Relaxed crystal structures

TlAlSiTe4 (I222), relaxed in r2SCAN+rVV10:
{"group": "I222", "cell": {"a": 8.505, "b": 8.455, "c": 6.589}, "sites": [["Tl", "2a", 0, 0, 0], ["Al", "2d", 0, 0.5, 0], ["Si", "2b", 0.5, 0, 0], ["Te", "8k", 0.1645, 0.6664, 0.2613]]}

TlAlSi2Te6 (P1), relaxed in r2SCAN+rVV10:
{"group": "P1", "cell": {"a": 7.147, "b": 6.967, "c": 7.036, "alpha": 100.83, "beta": 101.65, "gamma": 97.64}, "sites": [["Tl", "1a", 0.685, 0.685, 0.685], ["Al", "1a", 0.2172, 0.1029, 0.8354], ["Si", "1a", 0.7944, 0.2526, 0.0957], ["Si", "1a", 0.0694, 0.8221, 0.2461], ["Te", "1a", 0.8726, 0.2052, 0.7605], ["Te", "1a", 0.7388, 0.9237, 0.1999], ["Te", "1a", 0.1725, 0.7546, 0.9235], ["Te", "1a", 0.4845, 0.3844, 0.0836], ["Te", "1a", 0.04, 0.5043, 0.3732], ["Te", "1a", 0.3396, 0.0495, 0.5058]]}

TlAlSi2Te5 (P1), relaxed in r2SCAN+rVV10:
{"group": "P1", "cell": {"a": 7.21, "b": 6.315, "c": 7.306, "alpha": 107.61, "beta": 110.22, "gamma": 81.19}, "sites": [["Tl", "1a", 0.628, 0.655, 0.629], ["Al", "1a", 0.1702, 0.0248, 0.8699], ["Si", "1a", 0.789, 0.1862, 0.133], ["Si", "1a", -0.0017, 0.8689, 0.2323], ["Te", "1a", 0.7944, 0.1735, 0.7901], ["Te", "1a", 0.1444, 0.6619, 0.9584], ["Te", "1a", 0.4712, 0.1877, 0.1996], ["Te", "1a", 0.9587, 0.5521, 0.3745], ["Te", "1a", 0.257, 1.0594, 0.5617]]}

TlSi2BTe6 (P1), relaxed in r2SCAN+rVV10:
{"group": "P1", "cell": {"a": 6.772, "b": 6.945, "c": 6.869, "alpha": 99.23, "beta": 98.41, "gamma": 102.92}, "sites": [["Tl", "1a", 0.675, 0.675, 0.675], ["B", "1a", 0.2532, 0.0833, 0.8044], ["Si", "1a", 0.8284, 0.2322, 0.0679], ["Si", "1a", 0.1084, 0.8306, 0.2301], ["Te", "1a", 0.9574, 0.1847, 0.7446], ["Te", "1a", 0.7559, 0.9012, 0.1893], ["Te", "1a", 0.2103, 0.778, 0.8902], ["Te", "1a", 0.4962, 0.3402, 0.0189], ["Te", "1a", 0.063, 0.5025, 0.3544], ["Te", "1a", 0.3792, 0.0702, 0.5122]]}
